Relaxed structures: amorphous La70Ba20Hf10 oxide

A learned potential made each cell by melting and quenching, and DFT then relaxed it at 0 K.

A cell of the glass, with its volume free (Ba8Hf4La28O58), relaxed in r2SCAN+rVV10:
98
Lattice="12.1077 0 0 0 12.1077 0 0 0 12.1077" pbc="T T T"
Ba 5.784 8.072 0.006
O 4.102 3.144 0.195
La 1.715 3.282 0.35
La 11.472 6.279 0.407
Hf 3.151 10.186 0.379
O 3.289 8.244 0.785
O 8.766 1.405 1.095
O 5.741 5.253 1.058
La 6.801 0.106 1.229
O 4.578 11.286 1.154
La 0.273 12.082 1.174
Ba 9.205 9.182 1.256
La 10.307 3.09 1.354
O 2.035 1.558 1.945
O 9.583 5.514 1.916
O 0.215 4.265 2.011
Hf 4.87 3.69 2.054
La 2.513 6.514 2.114
O 2.065 10.682 2.112
O 7.01 8.023 2.227
O 11.177 10.472 2.311
O 0.214 7.293 2.356
O 5.382 1.772 2.52
O 3.092 4.265 2.674
La 7.459 5.953 2.85
O 11.384 1.539 2.93
O 7.927 11.375 3.033
La 3.608 0.181 3.128
La 0.777 9.232 3.549
O 5.947 4.325 3.68
La 10.033 11.918 3.818
La 1.348 3.011 3.913
La 10.807 6.042 3.871
O 2.634 7.601 4.163
Ba 7.229 2.196 4.434
O 8.81 7.217 4.512
Ba 7.168 9.403 4.451
O 4.843 10.908 4.832
O 11.809 10.698 5.032
O 2.492 1.049 5.05
O 11.909 4.422 5.066
O 8.827 4.483 5.172
O 11.725 7.874 5.204
O 9.387 1.296 5.616
La 4.027 8.707 5.668
O 9.218 10.267 5.703
O 2.538 4.028 6.003
Ba 4.956 4.679 6.033
La 10.398 3.236 6.331
O 6.078 7.468 6.268
Hf 10.797 9.268 6.311
O 5.686 2.173 6.424
La 1.077 11.938 6.405
Ba 1.264 6.199 6.486
O 2.349 9.991 6.502
La 8.4 6.366 6.63
La 4.781 0.072 6.724
La 9.196 11.935 7.469
O 0.231 1.785 7.678
O 3.461 7.263 7.671
O 9.99 8.002 7.655
O 11.471 10.57 7.775
O 6.864 12.029 7.762
O 4.992 9.557 7.947
La 2.442 2.852 7.993
O 9.845 4.7 8.056
O 6.503 5.602 8.157
Hf 5.509 7.372 8.349
O 2.714 0.101 8.37
La 6.949 2.312 8.753
O 1.17 4.761 8.761
La 2.846 9.789 8.858
O 9.568 1.656 9.027
O 4.628 2.927 9.166
O 8.971 10.749 9.411
La 11.299 3.447 9.571
O 6.921 8.095 9.586
O 1.045 8.423 9.692
La 6.65 10.48 9.676
La 10.773 9.197 9.758
La 0.516 0.361 9.851
La 2.231 6.508 9.922
Ba 8.593 5.94 10.052
O 4.55 6.682 10.107
O 1.66 2.295 10.269
O 6.701 0.738 10.54
O 7.31 3.786 10.452
La 5.286 4.536 10.798
O 4.306 10.055 10.767
Ba 4.071 0.954 10.86
La 9.235 0.428 11.062
O 11.153 11.125 11.191
O 10.614 4.51 11.378
O 10.089 7.716 11.392
O 1.917 11.385 11.403
O 11.48 1.783 11.738
O 1.692 5.666 12.022
O 7.62 10.525 11.998

A cell of the glass, with its volume free (Ba8Hf4La28O58), relaxed in r2SCAN+rVV10:
98
Lattice="12.0731 0 0 0 12.0731 0 0 0 12.0731" pbc="T T T"
O 3.174 5.245 0.048
O 4.891 11.725 0.082
La 12.066 11.941 0.072
O 3.907 2.136 0.27
O 6.965 2.756 0.321
O 6.102 5.686 0.523
O 2.669 7.915 0.747
O 10.46 1.431 1.046
O 0.816 4.325 0.967
O 5.748 8.824 0.972
Hf 1.472 6.339 1.092
O 7.638 11.757 1.34
O 9.398 5.342 1.529
La 10.932 3.621 1.629
La 5.862 1.106 1.681
Ba 3.438 10.15 1.696
La 2.723 3.39 1.881
La 7.213 4.406 2.024
O 0.783 11.541 2.218
Ba 4.66 6.724 2.499
O 0.109 7.091 2.466
La 7.306 9.646 2.512
O 4.819 3.926 2.854
O 2.409 5.583 2.855
O 9.473 8.785 2.963
La 11.95 9.547 3.011
Ba 9.652 0.363 3.325
O 7.48 2.191 3.408
O 4.468 11.927 3.401
La 9.975 6.533 3.529
O 1.619 2.561 3.947
O 10.677 4.227 4.027
O 7.81 5.563 4.037
O 2.09 9.227 4.006
O 5.983 8.488 4.064
La 2.28 0.457 4.44
O 7.65 11.134 4.367
La 1.489 6.87 4.623
O 11.283 10.565 4.844
La 3.698 4.081 5.027
La 6.074 0.509 5.12
O 3.903 6.722 5.105
La 8.472 3.422 5.16
La 4.112 9.298 5.305
O 11.345 7.54 5.431
O 10.103 1.737 5.5
O 4.002 1.851 5.51
La 6.37 6.695 5.56
Ba 9.026 9.507 5.666
La 11.951 3.332 5.792
O 1.607 4.943 5.908
O 1.437 0.048 6.545
O 5.597 4.608 6.464
O 4.852 11.212 6.648
O 7.279 1.909 6.715
O 8.278 7.27 6.835
La 0.356 10.012 6.833
O 9.688 4.31 7.004
O 2.46 8.905 6.982
O 5.391 8.162 7.237
La 10.54 6.7 7.513
La 9.381 0.972 7.613
O 9.976 10.748 7.659
La 4.447 1.659 7.83
Ba 3.408 6.284 7.83
O 11.307 2.335 8.194
La 7.055 4.087 8.29
O 2.639 2.833 8.421
La 4.1 9.839 8.549
La 1.107 1.011 8.663
O 11.794 5.199 8.737
O 11.444 8.482 8.785
La 7.17 7.561 8.888
Hf 10.261 3.955 9.101
O 8.687 2.596 9.22
O 0.271 10.968 9.248
O 3.559 0.075 9.345
O 8.917 5.583 9.316
O 5.698 2.723 9.425
O 5.623 5.789 9.566
Hf 10.35 10.138 9.601
O 3.096 7.991 9.735
O 8.775 8.899 9.99
O 5.712 9.011 9.968
O 9.491 11.924 10.216
Ba 1.302 4.157 10.449
La 1.126 8.773 10.621
O 1.436 1.417 11.085
O 10.544 3.607 11.091
Ba 7.065 10.679 11.158
Hf 3.281 0.447 11.264
La 5.134 3.985 11.279
La 8.886 1.779 11.406
La 4.674 7.424 11.403
O 0.4 6.723 11.513
Ba 9.947 6.846 11.486
O 11.204 9.792 11.531
O 2.182 10.895 11.688

A cell of the glass, with its volume free (Ba8Hf4La28O58), relaxed in r2SCAN+rVV10:
98
Lattice="12.0701 0 0 0 12.0701 0 0 0 12.0701" pbc="T T T"
O 7.501 0.824 0.072
O 5.149 4.998 0.064
O 7.862 4.767 0.272
O 10.092 6.737 0.263
O 2.126 2.669 0.496
La 0.441 6.768 0.461
Ba 3.979 7.182 0.656
O 10.602 0.689 0.835
O 3.825 10.259 0.898
La 8.017 7.965 1.013
Ba 4.216 1.226 1.119
O 10.614 4.029 1.198
La 8.84 2.227 1.426
O 2.064 5.588 1.793
O 1.376 8.328 2.049
La 1.693 10.761 1.997
O 7.119 9.777 2.16
La 9.5 10.82 2.177
Ba 5.829 4.628 2.63
La 9.66 5.606 2.727
O 9.643 8.198 2.735
La 1.763 3.422 2.819
O 7.301 6.655 2.754
O 1.639 0.889 3.032
O 11.661 10.739 2.973
O 8.194 3.684 3.091
La 4.855 9.605 3.119
O 3.881 2.82 3.288
O 11.862 6.366 3.332
O 5.273 11.951 3.284
O 9.137 0.81 3.365
Hf 1.997 6.815 3.437
O 3.952 7.266 3.408
O 2.794 10.474 3.965
La 11.43 8.752 4.205
La 7.241 11.686 4.525
La 11.848 0.501 4.587
O 2.057 5.101 4.635
La 7.884 7.944 4.574
O 9.12 10.177 4.565
La 3.643 0.783 4.706
O 11.872 3.048 4.776
La 9.3 2.885 5.008
O 9.622 5.209 5.048
O 6.177 9.398 5.06
O 1.42 7.783 5.207
O 7.262 1.706 5.578
La 11.825 5.632 5.578
O 1.54 0.673 6.041
O 10.113 7.743 5.952
O 11.933 10.475 6.062
O 6.757 6.394 6.229
Ba 3.951 6.509 6.18
La 2.296 9.986 6.266
La 1.833 3.168 6.508
O 4.401 11.275 6.485
O 10.078 0.942 6.699
O 3.875 2.232 6.721
Ba 5.942 3.7 6.877
La 9.704 9.994 6.926
O 7.627 11.24 6.951
Hf 8.055 1.077 7.377
O 8.577 3.349 7.356
La 8.721 6.124 7.407
La 5.911 9.531 7.472
O 3.683 8.527 7.568
O 2.427 5.089 7.795
O 11.046 5.272 7.798
La 0.185 0.085 8.132
O 0.603 2.514 8.219
O 8.385 8.423 8.191
O 6.286 1.577 8.269
La 4.163 0.492 8.462
O 2.124 11.06 8.528
La 10.492 3.029 8.735
La 0.817 6.012 9.145
O 10.531 10.461 9.125
O 8.717 1.141 9.251
O 5.12 10.559 9.379
O 5.994 4.51 9.471
Ba 2.915 9.191 9.919
O 8.668 5.862 9.989
La 9.842 8.396 10.134
O 11.623 1.036 10.19
La 6.914 2.312 10.347
O 12.035 7.873 10.328
Ba 3.418 3.966 10.542
O 4.722 1.59 10.676
O 11.685 4.65 10.699
La 9.724 11.969 10.84
O 9.484 2.934 11
Hf 6.661 5.643 10.95
O 2.295 6.48 10.987
O 6.303 7.567 11.355
Hf 9.755 4.901 11.462
Ba 6.173 10.691 11.67
La 12.03 2.398 11.945
O 9.053 9.838 11.858
